Relaxed structures: Fm-3m BaF2(110) on Fd-3m Ca2Ta2O7(110)

3 cells of BaF2(110) on 1 of Ca2Ta2O7(110), with [1-1-2] along [1-10]; the film is strained by −2.3% and −2.3% in the plane and +2.2% along its normal. The learned potential PET-MAD placed the film on the substrate, for up to three pairs of terminations. DFT then relaxed up to 6 Å on each side of the interface, with the rest of the substrate held and the rest of the film rigid, and the same atoms of each slab alone.

The interface (27 Ba, 20 Ca, 54 F, 70 O and 20 Ta atoms), relaxed in r2SCAN+rVV10:
191
Lattice="7.3624 0 0 0 10.412 0 0 0 53.76" pbc="T T F"
O 1.496 2.85 7.426
O 5.858 2.854 7.429
Ta 7.36 3.796 7.925
Ca 3.674 3.957 7.934
O 1.374 5.404 8.183
O 5.997 5.409 8.183
O 3.683 6.171 9.343
Ca 1.878 1.303 9.547
Ca 5.479 1.301 9.549
O 3.678 2.781 9.693
O 7.361 3.283 9.725
Ta 1.757 6.418 9.738
Ta 5.605 6.418 9.738
O 0.001 7.269 9.651
O 3.68 10.106 9.682
O 7.361 0.306 9.877
O 2.258 7.916 10.893
O 5.108 7.92 10.894
O 1.47 5.216 11.122
O 5.891 5.217 11.123
Ta 3.681 9.238 11.3
Ca 0 9.182 11.432
Ta 0 3.818 11.598
Ca 3.681 3.782 11.655
O 1.455 2.666 11.944
O 5.905 2.667 11.943
O 2.255 0.044 11.96
O 5.104 0.046 11.962
O 0 0.595 13.356
Ta 1.841 1.302 13.356
Ta 5.522 1.302 13.356
O 3.681 2.008 13.356
O 0 4.611 13.356
O 3.681 5.206 13.356
Ca 1.841 6.508 13.356
Ca 5.522 6.508 13.356
O 0 7.809 13.356
O 3.681 8.404 13.356
O 2.261 0 14.776
O 5.101 0 14.776
O 1.42 2.603 14.776
O 5.943 2.603 14.776
Ta 0 3.905 15.197
Ca 3.681 3.905 15.197
Ca 0 9.111 15.197
Ta 3.681 9.111 15.197
O 1.42 5.206 15.617
O 5.943 5.206 15.617
O 2.261 7.809 15.617
O 5.101 7.809 15.617
O 0 0 17.037
Ca 1.841 1.302 17.037
Ca 5.522 1.302 17.037
O 3.681 2.603 17.037
O 0 3.198 17.037
O 3.681 5.801 17.037
Ta 1.841 6.508 17.037
Ta 5.522 6.508 17.037
O 0 7.214 17.037
O 3.681 9.817 17.037
O 1.42 5.206 18.457
O 5.943 5.206 18.457
O 2.261 7.809 18.457
O 5.101 7.809 18.457
Ta 0 3.905 18.878
Ca 3.681 3.905 18.878
Ca 0 9.111 18.878
Ta 3.681 9.111 18.878
O 2.261 0 19.299
O 5.101 0 19.299
O 1.42 2.603 19.299
O 5.943 2.603 19.299
O 7.361 0.63 20.702
Ta 1.852 1.257 20.687
Ta 5.51 1.253 20.697
O 3.679 2.036 20.69
O 0.024 4.658 20.715
O 3.677 5.272 20.67
Ca 1.884 6.648 20.687
Ca 5.47 6.654 20.665
O 3.67 8.477 20.729
O -0.001 7.875 20.764
O 2.24 0.048 22.132
O 5.089 0.064 22.137
O 1.44 2.644 22.105
O 5.93 2.647 22.114
Ca 3.671 3.814 22.342
Ta 0.011 3.819 22.47
Ca 0.013 9.202 22.699
Ta 3.651 9.258 22.827
O 1.512 5.228 22.944
O 5.861 5.245 22.86
O 5.124 7.958 23.111
O 2.25 7.926 23.178
Ta 5.616 6.442 24.234
O 7.356 0.306 24.279
O 3.656 2.855 24.324
O 0.028 3.363 24.343
Ca 5.467 1.377 24.384
Ta 1.769 6.39 24.351
O 0.009 7.249 24.427
O 3.67 10.122 24.434
Ca 1.848 1.408 24.48
O 3.703 6.277 24.748
O 5.942 5.319 25.718
O 1.437 5.301 25.857
Ca 3.886 4.12 26.059
Ta 7.257 3.789 26.242
O 5.816 2.643 26.493
O 1.319 2.733 26.799
F 6.983 4.594 28.071
F 4.306 5.1 28.135
F 4.28 0.098 28.538
Ba 6.764 0.935 28.511
Ba 4.413 7.913 28.536
F 6.778 8.834 28.579
F 2.06 7.038 28.708
Ba 2.007 4.526 28.931
F 0.751 2.604 29.982
F 5.544 6.952 30.63
F 0.639 0.031 30.711
F 5.538 1.732 30.663
Ba 5.799 4.332 30.701
Ba 0.695 7.926 30.72
F 3.239 8.758 30.726
Ba 3.065 0.968 30.76
F 3.346 3.592 30.872
F 0.766 5.379 30.954
F 4.346 0.115 32.923
Ba 6.849 0.961 32.924
F 4.514 5.259 32.925
F 1.971 1.785 33.009
F 6.85 3.567 32.972
Ba 2 4.41 33.033
F 1.952 7.057 32.982
Ba 4.416 7.878 32.956
F 6.876 8.745 32.969
F 0.718 0.095 35.198
Ba 3.198 0.944 35.199
F 5.679 1.794 35.199
F 3.172 3.566 35.198
Ba 5.652 4.415 35.199
F 0.771 5.265 35.199
F 5.626 7.036 35.198
Ba 0.744 7.885 35.199
F 3.225 8.736 35.199
F 4.399 0.095 37.422
Ba 6.879 0.944 37.423
F 1.998 1.794 37.423
F 6.853 3.566 37.422
Ba 1.971 4.415 37.423
F 4.452 5.265 37.423
F 1.945 7.036 37.422
Ba 4.425 7.885 37.423
F 6.906 8.736 37.423
F 0.718 0.095 39.647
Ba 3.198 0.944 39.647
F 5.679 1.794 39.647
F 3.172 3.566 39.647
Ba 5.652 4.415 39.647
F 0.771 5.265 39.647
F 5.626 7.036 39.647
Ba 0.744 7.885 39.647
F 3.225 8.736 39.647
F 4.397 0.098 41.889
Ba 6.879 0.943 41.863
F 2.004 1.789 41.89
F 6.851 3.569 41.889
Ba 1.971 4.413 41.863
F 4.458 5.26 41.89
F 1.943 7.039 41.889
Ba 4.425 7.884 41.863
F 6.913 8.731 41.89
F 0.71 0.102 44.098
F 5.691 1.785 44.1
F 3.165 3.573 44.098
F 0.782 5.256 44.1
F 5.619 7.043 44.098
F 3.236 8.726 44.1
Ba 3.198 0.942 44.165
Ba 5.652 4.413 44.165
Ba 0.744 7.883 44.165
Ba 6.881 0.941 46.214
Ba 1.973 4.412 46.214
Ba 4.427 7.883 46.214
F 4.481 0.037 46.292
F 1.926 1.844 46.294
F 6.935 3.508 46.292
F 4.38 5.315 46.294
F 2.026 6.979 46.292
F 6.834 8.785 46.294

The strained slab of Fm-3m BaF2(110) alone (27 Ba and 54 F atoms), relaxed in r2SCAN+rVV10:
81
Lattice="7.3624 0 0 0 10.412 0 0 0 32" pbc="T T F"
F 4.454 0.077 7.136
F 1.916 1.872 7.135
F 6.908 3.548 7.136
F 4.371 5.343 7.135
F 2 7.019 7.136
F 6.825 8.813 7.135
Ba 6.865 0.975 7.2
Ba 1.957 4.446 7.2
Ba 4.411 7.916 7.2
F 0.691 0.136 9.322
Ba 3.183 0.975 9.261
F 5.677 1.816 9.322
F 3.145 3.606 9.322
Ba 5.637 4.446 9.261
F 0.769 5.286 9.322
F 5.599 7.077 9.322
Ba 0.729 7.917 9.261
F 3.223 8.757 9.322
F 4.379 0.131 11.537
F 1.988 1.821 11.536
F 6.833 3.601 11.537
F 4.442 5.292 11.536
F 1.925 7.072 11.537
F 6.896 8.763 11.536
Ba 6.864 0.976 11.561
Ba 1.955 4.446 11.561
Ba 4.41 7.917 11.561
F 0.702 0.127 13.775
Ba 3.182 0.976 13.776
F 5.664 1.827 13.776
F 3.156 3.598 13.775
Ba 5.636 4.447 13.776
F 0.755 5.297 13.776
F 5.61 7.069 13.775
Ba 0.728 7.918 13.776
F 3.209 8.768 13.776
F 4.383 0.127 15.999
Ba 6.863 0.976 16
F 1.982 1.827 16
F 6.838 3.598 15.999
Ba 1.955 4.447 16
F 4.436 5.297 16
F 1.929 7.069 15.999
Ba 4.409 7.918 16
F 6.891 8.768 16
F 0.702 0.127 18.224
Ba 3.182 0.976 18.224
F 5.664 1.827 18.224
F 3.156 3.598 18.224
Ba 5.636 4.447 18.224
F 0.755 5.297 18.224
F 5.61 7.069 18.224
Ba 0.728 7.918 18.224
F 3.209 8.768 18.224
Ba 6.863 0.975 20.44
Ba 1.955 4.446 20.44
Ba 4.409 7.916 20.44
F 4.382 0.13 20.466
F 1.989 1.822 20.467
F 6.836 3.601 20.466
F 4.443 5.292 20.467
F 1.927 7.072 20.466
F 6.897 8.763 20.467
F 0.695 0.134 22.675
Ba 3.183 0.974 22.742
F 5.675 1.817 22.677
F 3.149 3.605 22.675
Ba 5.637 4.445 22.742
F 0.767 5.288 22.677
F 5.603 7.076 22.675
Ba 0.728 7.915 22.742
F 3.221 8.759 22.677
Ba 6.866 0.974 24.791
Ba 1.958 4.444 24.791
Ba 4.412 7.915 24.791
F 4.465 0.07 24.869
F 1.91 1.876 24.871
F 6.919 3.541 24.869
F 4.364 5.347 24.871
F 2.011 7.011 24.869
F 6.819 8.818 24.871
